Relaxed structures from a DFT study of the intrinsic stacking fault on (111) in a random zinc-blende Ga0.25Al0.75Sb alloy

They can include metastable forms and reference structures, such as a clean host or a free molecule. Learned potentials proposed many of the starting structures, and made any amorphous part.

The alloy (54 Al, 18 Ga and 72 Sb atoms), relaxed in r2SCAN:
144
Lattice="13.0839 -7.554 0 0 15.108 0 0 -2.518 21.3992" pbc="T T T"
Al 10.908 -6.292 0.432
Ga 4.357 -2.518 0.445
Al 8.717 -2.517 0.435
Ga 2.186 1.256 0.44
Al 6.532 1.26 0.442
Al 10.903 1.26 0.44
Al 0.007 5.033 0.439
Ga 4.359 5.035 0.447
Al 8.714 5.042 0.444
Al 2.188 8.809 0.441
Al 6.533 8.81 0.448
Al 0.008 12.592 0.435
Sb 10.904 -6.288 3.106
Sb 4.36 -2.532 3.106
Sb 8.728 -2.518 3.107
Sb 2.183 1.258 3.103
Sb 6.541 1.258 3.112
Sb 10.905 1.267 3.115
Sb 0.012 5.045 3.114
Sb 4.362 5.045 3.108
Sb 8.711 5.048 3.117
Sb 13.08 5.038 3.107
Sb 2.187 8.81 3.115
Sb 6.532 8.81 3.123
Al 8.718 -5.037 4.002
Al 2.178 -1.264 3.996
Al 6.541 -1.266 3.996
Al 10.909 -1.255 4.001
Al 0.005 2.52 4
Al 4.363 2.522 3.998
Al 8.717 2.525 4.005
Ga 2.191 6.3 3.996
Ga 6.531 6.297 4.001
Al 10.9 6.303 4.003
Al 0.007 10.075 4.007
Ga 4.357 10.066 4
Sb 8.719 -5.038 6.673
Sb 2.175 -1.263 6.672
Sb 6.54 -1.265 6.67
Sb 10.905 -1.259 6.672
Sb 0.003 2.504 6.675
Sb 4.369 2.516 6.673
Sb 8.719 2.521 6.678
Sb 2.181 6.29 6.659
Sb 6.541 6.285 6.661
Sb 10.911 6.3 6.677
Sb 0.007 10.078 6.679
Sb 4.352 10.076 6.662
Al 6.536 -3.78 7.564
Al 10.903 -3.781 7.565
Ga 0.003 -0.006 7.561
Al 4.36 -0.006 7.566
Al 8.719 -0.004 7.564
Al 2.185 3.772 7.558
Ga 6.541 3.778 7.556
Al 10.905 3.782 7.566
Al 0.006 7.555 7.558
Al 4.361 7.554 7.551
Al 8.72 7.551 7.56
Ga 2.184 11.336 7.558
Sb 13.079 -7.55 10.223
Sb 6.539 -3.781 10.242
Sb 10.893 -3.773 10.237
Sb 4.361 -0.014 10.236
Sb 8.723 -0.013 10.235
Sb 2.181 3.781 10.23
Sb 6.542 3.775 10.22
Sb 10.904 3.779 10.236
Sb 0.009 7.558 10.231
Sb 4.371 7.562 10.228
Sb 8.709 7.56 10.233
Sb 2.193 11.335 10.221
Al 10.892 -6.294 11.127
Ga 4.363 -2.526 11.125
Ga 8.714 -2.524 11.127
Al 13.08 -2.515 11.128
Al 2.18 1.257 11.122
Al 6.542 1.253 11.122
Al 10.905 1.255 11.128
Al 4.365 5.043 11.124
Al 8.718 5.041 11.127
Al 2.193 8.82 11.129
Ga 6.54 8.816 11.133
Al 0.009 12.592 11.12
Sb 10.895 -6.306 13.812
Sb 4.352 -2.525 13.799
Sb 8.72 -2.521 13.8
Sb 13.081 -2.516 13.81
Sb 2.175 1.263 13.807
Sb 6.539 1.266 13.805
Sb 10.906 1.262 13.811
Sb 4.359 5.049 13.809
Sb 8.727 5.046 13.813
Sb 2.192 8.82 13.816
Sb 6.544 8.8 13.806
Sb 0.016 12.584 13.807
Al 6.537 -3.784 14.695
Al 10.901 -3.783 14.707
Al -0.001 -0.007 14.713
Al 4.356 -0.003 14.699
Al 8.721 0 14.702
Al 2.178 3.783 14.71
Al 6.542 3.788 14.707
Al 10.914 3.784 14.71
Al 0.006 7.556 14.713
Ga 4.367 7.559 14.705
Ga 8.719 7.555 14.711
Ga 2.186 11.329 14.709
Sb 13.078 -7.56 17.398
Sb 6.539 -3.775 17.382
Sb 10.912 -3.785 17.393
Sb 4.357 -0.001 17.384
Sb 8.722 0 17.387
Sb 13.082 -0.016 17.397
Sb 2.169 3.777 17.394
Sb 6.544 3.78 17.387
Sb 10.917 3.781 17.395
Sb 4.364 7.555 17.377
Sb 8.732 7.564 17.385
Sb 2.168 11.335 17.381
Ga 10.908 -6.297 18.28
Al 4.352 -2.521 18.28
Al 8.726 -2.521 18.28
Ga 13.081 -2.526 18.288
Al 2.178 1.256 18.288
Al 6.537 1.26 18.281
Al 10.905 1.257 18.282
Al 4.357 5.035 18.277
Al 8.73 5.042 18.278
Al 2.18 8.811 18.274
Al 6.542 8.816 18.276
Ga 0.003 12.595 18.286
Sb 10.903 -6.292 20.941
Sb 8.717 -2.514 20.95
Sb 0.002 5.036 20.948
Sb 4.361 5.023 20.949
Sb 2.193 8.813 20.949
Sb 0.013 12.595 20.945
Sb 4.352 -2.527 20.955
Sb 2.193 1.25 20.961
Sb 6.531 1.263 20.954
Sb 10.901 1.263 20.953
Sb 8.721 5.042 20.951
Sb 6.529 8.814 20.952

The alloy (54 Al, 18 Ga and 72 Sb atoms), relaxed in r2SCAN:
144
Lattice="13.0839 -7.554 0 0 15.108 0 2.1806 1.259 21.3992" pbc="T T T"
Al 8.716 -2.518 0.434
Al 13.091 -2.52 0.44
Ga 2.185 1.256 0.44
Al 6.531 1.26 0.442
Al 10.903 1.261 0.441
Ga 4.359 5.036 0.447
Al 8.715 5.042 0.445
Al 13.093 5.038 0.435
Al 2.189 8.808 0.441
Al 6.532 8.809 0.449
Al 10.908 8.816 0.431
Ga 4.357 12.589 0.445
Sb 8.725 -2.522 3.107
Sb 13.094 -2.512 3.115
Sb 2.181 1.254 3.104
Sb 6.539 1.255 3.111
Sb 10.903 1.263 3.116
Sb 4.36 5.043 3.107
Sb 8.709 5.045 3.117
Sb 13.078 5.034 3.107
Sb 2.185 8.807 3.115
Sb 6.53 8.806 3.123
Sb 10.902 8.817 3.106
Sb 4.358 12.573 3.106
Al 13.087 -5.036 4
Al 6.54 -1.268 3.995
Al 10.907 -1.257 4.001
Al 4.361 2.52 3.998
Al 8.715 2.523 4.005
Al 13.091 2.518 4.007
Ga 2.19 6.298 3.996
Ga 6.53 6.294 4.001
Al 10.899 6.3 4.003
Ga 4.356 10.064 4
Al 8.716 10.068 4.002
Al 2.177 13.841 3.996
Sb 13.089 -5.046 6.675
Sb 6.542 -1.26 6.668
Sb 10.906 -1.256 6.672
Sb 4.37 2.519 6.673
Sb 8.72 2.524 6.678
Sb 13.094 2.527 6.679
Sb 2.183 6.293 6.659
Sb 6.544 6.288 6.662
Sb 10.913 6.304 6.677
Sb 4.354 10.08 6.663
Sb 8.721 10.073 6.673
Sb 2.177 13.848 6.672
Al 4.363 7.556 7.55
Al 10.904 -3.778 7.563
Al 4.362 -0.004 7.565
Al 8.72 -0.001 7.566
Al 13.091 0.003 7.557
Al 2.186 3.775 7.56
Ga 6.542 3.779 7.555
Al 10.907 3.784 7.565
Al 8.722 7.554 7.562
Ga 13.089 7.55 7.561
Ga 2.186 11.339 7.561
Al 6.538 11.332 7.563
Sb 10.892 -3.771 10.235
Sb 4.361 -0.014 10.235
Sb 8.721 -0.016 10.239
Sb 13.09 0 10.23
Sb 2.179 3.779 10.232
Sb 6.54 3.771 10.218
Sb 10.904 3.777 10.234
Sb 4.372 7.561 10.226
Sb 8.71 7.561 10.235
Sb 13.08 7.559 10.223
Sb 2.195 11.338 10.224
Sb 6.54 11.33 10.24
Ga 8.714 -2.527 11.133
Al 13.077 -2.518 11.132
Al 6.539 1.249 11.125
Al 2.183 1.254 11.124
Al 10.903 1.253 11.128
Al 4.365 5.039 11.121
Al 8.716 5.037 11.122
Al 13.091 5.04 11.119
Al 2.19 8.818 11.121
Ga 6.539 8.822 11.128
Al 10.896 8.819 11.127
Ga 4.369 12.586 11.13
Sb 8.725 -2.529 13.807
Sb 13.074 -2.525 13.816
Sb 2.193 1.253 13.809
Sb 6.532 1.254 13.81
Sb 10.901 1.256 13.811
Sb 4.358 5.039 13.806
Sb 8.718 5.037 13.805
Sb 13.089 5.041 13.806
Sb 2.178 8.815 13.805
Sb 6.539 8.823 13.801
Sb 10.912 8.823 13.812
Sb 4.371 12.593 13.806
Ga 10.899 -3.776 14.712
Ga 4.363 -0.006 14.706
Al 8.716 -0.006 14.706
Al 13.084 -0.004 14.712
Al 2.179 3.771 14.712
Al 6.536 3.775 14.708
Al 10.904 3.78 14.704
Al 4.359 7.56 14.706
Al 8.725 7.564 14.699
Al 13.094 7.559 14.714
Al 2.186 11.332 14.709
Ga 6.546 11.333 14.693
Sb 10.912 -3.767 17.386
Sb 4.348 0.002 17.379
Sb 8.72 0.002 17.389
Sb 13.094 -0.007 17.397
Sb 2.174 3.772 17.397
Sb 6.537 3.778 17.39
Sb 10.904 3.78 17.388
Sb 4.351 7.555 17.391
Sb 8.725 7.558 17.382
Sb 13.099 7.557 17.397
Sb 2.181 11.315 17.394
Sb 6.545 11.33 17.369
Al 8.721 -2.516 18.276
Ga 13.089 -2.519 18.281
Ga 2.185 1.265 18.285
Al 6.531 1.257 18.281
Al 10.907 1.258 18.281
Al 4.356 5.035 18.29
Al 8.718 5.04 18.281
Al 13.088 5.034 18.283
Ga 2.18 8.806 18.288
Al 6.538 8.812 18.274
Al 10.911 8.819 18.277
Al 4.363 12.587 18.272
Sb 13.084 -2.515 20.941
Sb 2.194 1.265 20.945
Sb 2.184 8.814 20.947
Sb 6.542 8.801 20.947
Sb 4.374 12.589 20.948
Sb 8.709 -2.518 20.952
Sb 6.532 1.25 20.957
Sb 10.899 1.264 20.951
Sb 4.373 5.029 20.962
Sb 8.712 5.042 20.955
Sb 13.083 5.041 20.954
Sb 10.902 8.82 20.95

The alloy (54 Al, 18 Ga and 72 Sb atoms), relaxed in r2SCAN:
144
Lattice="13.0839 -7.554 0 0 15.108 0 -2.1806 1.259 21.3991" pbc="T T T"
Al 10.908 -6.292 0.432
Al 8.717 -2.517 0.435
Ga 2.186 1.256 0.44
Al 6.532 1.26 0.442
Al 10.903 1.261 0.441
Al 0.007 5.033 0.438
Ga 4.359 5.035 0.448
Al 8.715 5.043 0.444
Al 2.189 8.808 0.441
Al 6.533 8.81 0.449
Al 0.009 12.592 0.436
Ga 4.358 12.588 0.444
Sb 10.906 -6.291 3.106
Sb 8.729 -2.522 3.107
Sb 2.185 1.254 3.103
Sb 6.543 1.255 3.112
Sb 10.907 1.263 3.116
Sb 0.014 5.042 3.113
Sb 4.363 5.042 3.108
Sb 8.713 5.045 3.117
Sb 2.189 8.807 3.115
Sb 6.534 8.806 3.123
Sb -0.002 12.589 3.108
Sb 4.362 12.573 3.105
Al 6.542 -1.268 3.995
Al 10.91 -1.257 4.001
Al 0.006 2.518 4
Al 4.364 2.52 3.998
Al 8.718 2.523 4.005
Ga 2.193 6.298 3.996
Ga 6.532 6.294 4.001
Al 10.902 6.301 4.003
Al 0.009 10.073 4.007
Ga 4.358 10.064 4
Al 8.719 10.069 4.002
Al 2.18 13.841 3.996
Sb 6.537 -1.26 6.669
Sb 10.903 -1.256 6.671
Sb 0.001 2.508 6.675
Sb 4.366 2.519 6.673
Sb 8.718 2.524 6.678
Sb 2.18 6.293 6.659
Sb 6.539 6.288 6.662
Sb 10.908 6.304 6.677
Sb 0.006 10.082 6.679
Sb 4.35 10.08 6.663
Sb 8.717 10.073 6.673
Sb 2.174 13.848 6.672
Al 10.901 -3.778 7.565
Al 4.359 -0.004 7.568
Al 8.718 -0.001 7.565
Al 2.182 3.775 7.559
Ga 6.54 3.779 7.554
Al 10.904 3.785 7.567
Al 0.004 7.558 7.556
Al 4.359 7.556 7.552
Al 8.718 7.554 7.562
Ga 2.182 11.339 7.559
Al 6.534 11.332 7.562
Ga 0.002 15.104 7.559
Sb 10.892 -3.772 10.237
Sb -0.004 0.002 10.22
Sb 4.362 -0.015 10.239
Sb 8.722 -0.015 10.236
Sb 2.18 3.778 10.231
Sb 6.542 3.772 10.218
Sb 10.906 3.779 10.237
Sb 0.009 7.556 10.228
Sb 4.372 7.563 10.229
Sb 8.71 7.56 10.235
Sb 2.194 11.338 10.223
Sb 6.539 11.33 10.238
Ga 8.712 -2.526 11.131
Al 2.178 1.254 11.124
Al 6.542 1.251 11.125
Al 10.905 1.253 11.125
Al -0.005 5.038 11.129
Al 4.366 5.039 11.12
Al 8.717 5.038 11.125
Al 2.19 8.821 11.125
Ga 6.542 8.823 11.131
Al 10.898 8.814 11.125
Al 0.01 12.595 11.124
Ga 4.366 12.58 11.13
Sb 10.919 -6.304 13.809
Sb 8.714 -2.527 13.804
Sb 2.17 1.252 13.809
Sb 6.538 1.259 13.809
Sb 10.901 1.258 13.808
Sb -0.004 5.041 13.811
Sb 4.36 5.04 13.804
Sb 8.724 5.037 13.809
Sb 2.178 8.828 13.81
Sb 6.549 8.822 13.804
Sb 0.014 12.595 13.813
Sb 4.363 12.579 13.805
Al 10.9 -3.785 14.708
Al 4.356 -0.006 14.704
Al 8.72 -0.006 14.706
Al 2.177 3.775 14.704
Al 6.54 3.78 14.709
Al 10.91 3.778 14.709
Al -0.002 7.561 14.711
Al 4.362 7.565 14.7
Al 8.732 7.559 14.707
Ga 2.188 11.337 14.706
Ga 6.539 11.331 14.699
Ga 0.003 15.103 14.715
Sb 6.552 -3.768 17.378
Sb 10.894 -3.782 17.395
Sb 4.359 0.002 17.388
Sb 8.732 -0.009 17.393
Sb 2.176 3.779 17.388
Sb 6.541 3.779 17.392
Sb 10.902 3.761 17.394
Sb -0.011 7.555 17.395
Sb 4.365 7.559 17.382
Sb 8.735 7.558 17.393
Sb 2.184 11.332 17.378
Sb -0.013 15.111 17.384
Ga 10.904 -6.289 18.285
Al 4.363 -2.516 18.276
Ga 8.726 -2.521 18.279
Al 2.171 1.258 18.281
Al 6.546 1.256 18.281
Ga 10.899 1.252 18.287
Al -0.006 5.033 18.288
Al 4.356 5.041 18.282
Al 8.726 5.035 18.283
Al 2.177 8.811 18.276
Al 6.55 8.82 18.276
Al -0.001 12.587 18.275
Sb 10.915 -6.289 20.945
Sb 8.721 -2.515 20.94
Sb 10.905 1.26 20.947
Sb 2.181 8.8 20.948
Sb 6.54 8.821 20.949
Sb 0.012 12.589 20.95
Sb 2.171 1.25 20.957
Sb 6.537 1.263 20.951
Sb 0.011 5.028 20.961
Sb 4.35 5.042 20.955
Sb 8.721 5.041 20.954
Sb 4.349 12.59 20.952

The alloy (54 Al, 18 Ga and 72 Sb atoms), relaxed in r2SCAN:
144
Lattice="13.0839 -7.554 0 0 15.108 0 2.1806 1.259 21.3992" pbc="T T T"
Al 8.716 -2.517 0.439
Al 13.094 -2.517 0.442
Ga 2.186 1.254 0.448
Al 6.532 1.259 0.446
Al 10.905 1.264 0.441
Al 8.714 5.043 0.447
Al 13.093 5.04 0.439
Al 2.19 8.807 0.443
Al 10.907 8.817 0.433
Ga 4.359 5.034 0.457
Al 6.529 8.808 0.451
Ga 4.356 12.586 0.453
Sb 8.728 -2.52 3.111
Sb 13.097 -2.509 3.117
Sb 2.182 1.255 3.109
Sb 6.542 1.256 3.115
Sb 10.906 1.266 3.116
Sb 4.362 5.043 3.115
Sb 8.711 5.046 3.12
Sb 13.079 5.037 3.111
Sb 2.188 8.808 3.117
Sb 6.531 8.806 3.125
Sb 10.904 8.819 3.108
Sb 4.359 12.573 3.112
Al 13.087 -5.035 4.002
Al 6.541 -1.268 3.999
Al 10.909 -1.255 4.003
Al 4.363 2.519 4.002
Al 8.718 2.524 4.008
Al 13.092 2.519 4.009
Ga 2.191 6.3 4.002
Ga 6.532 6.295 4.005
Al 10.9 6.302 4.007
Ga 4.357 10.063 4.004
Al 8.717 10.069 4.004
Al 2.177 13.841 4.001
Sb 13.085 -5.048 6.677
Sb 6.538 -1.262 6.673
Sb 10.904 -1.257 6.674
Sb 4.366 2.516 6.677
Sb 8.718 2.522 6.681
Sb 13.09 2.525 6.681
Sb 2.18 6.29 6.665
Sb 6.54 6.285 6.665
Sb 10.907 6.302 6.68
Sb 4.35 10.077 6.666
Sb 8.716 10.071 6.675
Sb 2.172 13.847 6.676
Al 10.901 -3.779 7.566
Al 4.358 -0.006 7.57
Al 8.718 -0.003 7.569
Al 13.089 0.003 7.562
Al 2.183 3.772 7.563
Ga 6.54 3.777 7.557
Al 10.905 3.783 7.569
Ga 13.084 7.549 7.564
Al 4.361 7.554 7.554
Al 8.718 7.553 7.565
Ga 2.182 11.337 7.561
Al 6.533 11.331 7.566
Sb 10.895 -3.769 10.238
Sb 4.363 -0.014 10.242
Sb 8.726 -0.014 10.241
Sb 13.095 0.004 10.235
Sb 2.183 3.778 10.235
Sb 6.543 3.772 10.22
Sb 10.907 3.779 10.24
Sb 4.376 7.561 10.231
Sb 8.709 7.563 10.239
Sb 13.078 7.561 10.225
Sb 2.194 11.338 10.223
Sb 6.539 11.333 10.243
Ga 8.715 -2.526 11.128
Al 13.083 -2.516 11.126
Al 2.181 1.252 11.122
Al 6.544 1.252 11.121
Al 10.907 1.255 11.127
Al 4.367 5.039 11.119
Al 8.718 5.039 11.12
Al 13.095 5.043 11.119
Al 2.197 8.821 11.121
Ga 6.54 8.826 11.131
Al 10.892 8.82 11.124
Ga 4.362 12.582 11.128
Sb 8.723 -2.526 13.787
Sb 13.09 -2.518 13.798
Sb 2.175 1.248 13.797
Sb 6.541 1.257 13.793
Sb 10.91 1.259 13.799
Sb 4.36 5.032 13.793
Sb 8.722 5.035 13.792
Sb 13.091 5.046 13.794
Sb 2.192 8.819 13.794
Sb 6.537 8.822 13.792
Sb 10.895 8.82 13.797
Sb 4.349 12.585 13.791
Al 13.082 -5.037 14.698
Al 6.538 -1.267 14.68
Al 10.906 -1.265 14.691
Al 4.356 2.51 14.692
Al 8.723 2.516 14.693
Al 13.096 2.524 14.692
Al 2.185 6.301 14.695
Al 6.54 6.297 14.686
Al 10.902 6.3 14.689
Ga 4.361 10.077 14.683
Ga 8.713 10.074 14.676
Ga 2.182 13.847 14.689
Sb 13.094 -5.027 17.383
Sb 6.545 -1.264 17.365
Sb 10.913 -1.269 17.376
Sb 4.354 2.514 17.377
Sb 8.722 2.514 17.376
Sb 13.096 2.519 17.375
Sb 2.176 6.301 17.382
Sb 6.536 6.289 17.368
Sb 10.903 6.296 17.371
Sb 4.351 10.069 17.36
Sb 8.719 10.071 17.354
Sb 2.182 13.864 17.365
Al 8.724 -2.524 18.269
Ga 13.092 -2.515 18.276
Ga 2.182 1.265 18.273
Al 6.536 1.251 18.275
Al 10.913 1.255 18.27
Al 4.357 5.033 18.28
Al 8.72 5.037 18.273
Al 13.089 5.042 18.268
Ga 2.182 8.813 18.269
Al 6.537 8.809 18.259
Al 10.904 8.819 18.266
Al 4.36 12.591 18.263
Sb 13.086 -2.511 20.946
Sb 2.193 1.267 20.945
Sb 2.185 8.816 20.943
Sb 6.541 8.795 20.945
Sb 10.899 8.82 20.95
Sb 8.708 -2.518 20.955
Sb 6.533 1.247 20.961
Sb 10.901 1.264 20.951
Sb 4.375 5.026 20.964
Sb 8.71 5.04 20.958
Sb 13.084 5.045 20.951
Sb 4.372 12.589 20.95

The alloy (54 Al, 18 Ga and 72 Sb atoms), relaxed in r2SCAN:
144
Lattice="13.0839 -7.554 0 0 15.108 0 -2.1806 1.259 21.3991" pbc="T T T"
Al 10.905 -6.291 0.435
Al 8.716 -2.519 0.437
Ga 2.185 1.255 0.445
Al 6.532 1.257 0.445
Al 10.903 1.261 0.443
Al 0.008 5.035 0.442
Al 8.713 5.043 0.448
Al 2.19 8.809 0.442
Al 0.008 12.596 0.438
Ga 4.359 5.034 0.458
Al 6.531 8.809 0.45
Ga 4.357 12.588 0.456
Sb 10.902 -6.289 3.109
Sb 8.728 -2.521 3.109
Sb 2.182 1.255 3.108
Sb 6.541 1.256 3.115
Sb 10.905 1.265 3.118
Sb 0.012 5.044 3.117
Sb 4.361 5.043 3.116
Sb 8.711 5.046 3.12
Sb 2.187 8.808 3.117
Sb 6.532 8.807 3.124
Sb -0.005 12.592 3.11
Sb 4.36 12.573 3.114
Al 6.542 -1.267 4
Al 10.909 -1.256 4.004
Al 0.004 2.519 4.002
Al 4.363 2.519 4.002
Al 8.717 2.524 4.008
Ga 2.191 6.299 4.001
Ga 6.532 6.296 4.005
Al 10.9 6.302 4.007
Al 0.008 10.074 4.008
Ga 4.358 10.063 4.004
Al 8.717 10.07 4.005
Al 2.177 13.842 4.001
Sb 6.542 -1.262 6.673
Sb 10.907 -1.257 6.674
Sb 0.005 2.506 6.677
Sb 4.37 2.516 6.677
Sb 8.721 2.521 6.681
Sb 2.184 6.29 6.664
Sb 6.543 6.285 6.665
Sb 10.911 6.302 6.68
Sb 0.01 10.079 6.68
Sb 4.354 10.077 6.665
Sb 8.72 10.071 6.676
Sb 2.176 13.847 6.676
Al 10.904 -3.779 7.565
Al 4.361 -0.006 7.57
Al 8.721 -0.003 7.569
Al 2.186 3.772 7.563
Ga 6.543 3.777 7.557
Al 10.908 3.783 7.569
Al 0.008 7.557 7.561
Al 4.363 7.555 7.555
Al 8.72 7.553 7.564
Ga 2.184 11.337 7.561
Al 6.536 11.331 7.566
Ga 0.003 15.103 7.565
Sb 10.891 -3.769 10.237
Sb -0.01 0.007 10.226
Sb 4.36 -0.013 10.241
Sb 8.722 -0.014 10.242
Sb 2.179 3.778 10.236
Sb 6.541 3.772 10.221
Sb 10.903 3.779 10.239
Sb 0.008 7.557 10.234
Sb 4.373 7.562 10.232
Sb 8.704 7.562 10.238
Sb 2.19 11.339 10.223
Sb 6.536 11.332 10.243
Ga 8.713 -2.527 11.129
Al 2.178 1.253 11.123
Al 6.541 1.251 11.123
Al 10.904 1.254 11.124
Al -0.005 5.038 11.127
Al 4.365 5.039 11.117
Al 8.716 5.039 11.122
Al 2.193 8.822 11.122
Ga 6.538 8.826 11.133
Al 10.888 8.82 11.122
Al 0.007 12.597 11.118
Ga 4.36 12.583 11.127
Sb 10.892 -6.289 13.795
Sb 8.724 -2.527 13.789
Sb 2.175 1.249 13.797
Sb 6.544 1.255 13.796
Sb 10.91 1.258 13.795
Sb 0.003 5.036 13.798
Sb 4.364 5.031 13.79
Sb 8.724 5.035 13.794
Sb 2.191 8.821 13.795
Sb 6.542 8.823 13.794
Sb 0.005 12.599 13.794
Sb 4.353 12.586 13.788
Ga 8.718 -5.032 14.685
Al 6.541 -1.269 14.686
Al 10.902 -1.262 14.693
Al -0.007 2.514 14.695
Al 4.359 2.511 14.692
Al 8.728 2.515 14.693
Al 2.187 6.298 14.687
Al 6.542 6.298 14.689
Al 10.903 6.303 14.694
Al 0.007 10.078 14.693
Ga 4.365 10.079 14.678
Ga 2.183 13.843 14.682
Sb 8.731 -5.028 17.365
Sb 6.553 -1.27 17.372
Sb 10.898 -1.255 17.381
Sb -0.008 2.516 17.378
Sb 4.362 2.513 17.375
Sb 8.734 2.518 17.376
Sb 2.176 6.291 17.369
Sb 6.542 6.294 17.371
Sb 10.904 6.312 17.377
Sb -0.011 10.069 17.376
Sb 4.359 10.071 17.355
Sb 2.184 13.845 17.357
Ga 10.901 -6.284 18.272
Ga 8.731 -2.52 18.268
Al 2.174 1.251 18.271
Al 6.551 1.252 18.269
Ga 10.901 1.256 18.275
Al -0.004 5.035 18.279
Al 4.357 5.036 18.274
Al 8.727 5.041 18.273
Al 2.177 8.809 18.264
Al 6.544 8.818 18.261
Al 0.001 12.595 18.269
Al 4.363 12.586 18.264
Sb 10.913 -6.284 20.945
Sb 8.724 -2.515 20.941
Sb 10.906 1.261 20.947
Sb 2.181 8.795 20.948
Sb 6.539 8.82 20.947
Sb 2.17 1.246 20.958
Sb 6.539 1.262 20.951
Sb 0.014 5.027 20.964
Sb 4.349 5.039 20.958
Sb 8.721 5.043 20.955
Sb 0.012 12.592 20.954
Sb 4.345 12.591 20.952

The alloy (54 Al, 18 Ga and 72 Sb atoms), relaxed in r2SCAN:
144
Lattice="13.0839 -7.554 0 0 15.108 0 0 -2.518 21.3991" pbc="T T T"
Al 10.907 -6.289 0.434
Al 8.715 -2.518 0.439
Ga 2.187 1.254 0.448
Al 6.532 1.256 0.443
Al 10.903 1.261 0.442
Al 0.009 5.034 0.44
Al 8.714 5.04 0.449
Al 2.189 8.808 0.444
Al 0.009 12.596 0.438
Ga 4.357 -2.519 0.454
Ga 4.359 5.03 0.457
Al 6.53 8.809 0.45
Sb 10.904 -6.289 3.108
Sb 4.36 -2.534 3.113
Sb 8.728 -2.52 3.111
Sb 2.183 1.255 3.109
Sb 6.542 1.255 3.113
Sb 10.905 1.264 3.117
Sb 0.013 5.043 3.116
Sb 4.361 5.041 3.116
Sb 8.711 5.045 3.122
Sb 13.079 5.037 3.11
Sb 2.187 8.808 3.118
Sb 6.531 8.807 3.125
Al 8.717 -5.038 4.005
Al 2.177 -1.267 4.001
Al 6.542 -1.267 4
Al 10.909 -1.256 4.003
Al 0.004 2.52 4.003
Al 4.364 2.519 4.003
Al 8.717 2.523 4.009
Ga 2.191 6.299 4.001
Ga 6.531 6.296 4.004
Al 10.9 6.302 4.006
Al 0.007 10.074 4.009
Ga 4.357 10.064 4.004
Sb 8.718 -5.033 6.676
Sb 2.174 -1.258 6.676
Sb 6.54 -1.258 6.673
Sb 10.906 -1.254 6.674
Sb 0.003 2.509 6.678
Sb 4.369 2.519 6.678
Sb 8.72 2.524 6.682
Sb 2.182 6.293 6.664
Sb 6.541 6.289 6.665
Sb 10.909 6.305 6.68
Sb 0.007 10.082 6.68
Sb 4.352 10.081 6.666
Al 6.535 -3.775 7.566
Al 10.902 -3.777 7.566
Ga 0.002 -0.002 7.564
Al 4.359 -0.004 7.57
Al 8.72 -0.001 7.569
Al 2.185 3.774 7.563
Ga 6.542 3.78 7.558
Al 10.906 3.786 7.569
Al 0.007 7.559 7.561
Al 4.362 7.557 7.554
Al 8.719 7.555 7.564
Ga 2.183 11.339 7.561
Sb 13.076 -7.55 10.225
Sb 6.538 -3.778 10.243
Sb 10.892 -3.772 10.238
Sb 4.361 -0.017 10.241
Sb 8.725 -0.018 10.242
Sb 2.181 3.774 10.235
Sb 6.542 3.769 10.221
Sb 10.905 3.776 10.239
Sb 0.01 7.554 10.235
Sb 4.374 7.559 10.231
Sb 8.707 7.558 10.238
Sb 2.192 11.334 10.223
Al 10.89 -6.291 11.123
Ga 4.361 -2.527 11.127
Ga 8.714 -2.529 11.13
Al 13.081 -2.519 11.125
Al 2.179 1.249 11.124
Al 6.543 1.248 11.12
Al 10.906 1.252 11.126
Al 4.367 5.037 11.118
Al 8.718 5.037 11.122
Al 2.194 8.818 11.123
Ga 6.54 8.824 11.131
Al 0.009 12.594 11.117
Sb 10.893 -6.289 13.797
Sb 4.35 -2.521 13.789
Sb 8.723 -2.527 13.791
Sb 2.173 1.247 13.798
Sb 6.543 1.256 13.791
Sb 10.911 1.26 13.797
Sb 0.006 5.035 13.795
Sb 4.362 5.033 13.791
Sb 8.724 5.038 13.795
Sb 2.191 8.82 13.797
Sb 6.54 8.822 13.791
Sb 0.006 12.601 13.792
Ga 8.717 -5.036 14.682
Al 13.077 -5.037 14.698
Ga 2.179 -1.265 14.688
Al 6.538 -1.266 14.684
Al 10.907 -1.264 14.69
Al 4.358 2.511 14.687
Al 8.724 2.517 14.691
Al 2.184 6.298 14.692
Al 6.541 6.298 14.688
Al 10.906 6.302 14.696
Al 0.01 10.084 14.695
Ga 4.365 10.079 14.677
Sb 8.731 -5.044 17.361
Sb 13.078 -5.03 17.383
Sb 2.175 -1.262 17.363
Sb 6.542 -1.265 17.37
Sb 10.914 -1.259 17.374
Sb 4.357 2.513 17.369
Sb 8.723 2.518 17.373
Sb 2.169 6.292 17.376
Sb 6.539 6.293 17.371
Sb 10.914 6.304 17.381
Sb 0.001 10.091 17.378
Sb 4.364 10.068 17.354
Ga 10.906 -6.29 18.268
Al 4.355 -2.526 18.266
Al 8.731 -2.524 18.264
Ga 13.081 -2.52 18.276
Al 2.177 1.255 18.274
Al 6.539 1.257 18.272
Al 10.908 1.264 18.272
Al 4.355 5.03 18.271
Al 8.727 5.041 18.272
Al 2.181 8.818 18.268
Al 6.543 8.812 18.264
Ga 0.005 12.603 18.273
Sb 10.902 -6.288 20.941
Sb 8.719 -2.516 20.947
Sb 0.003 5.038 20.947
Sb 0.013 12.601 20.946
Sb 4.35 -2.53 20.955
Sb 2.194 1.247 20.96
Sb 6.53 1.261 20.957
Sb 10.903 1.266 20.954
Sb 4.36 5.016 20.953
Sb 8.72 5.041 20.954
Sb 2.193 8.814 20.953
Sb 6.526 8.815 20.952
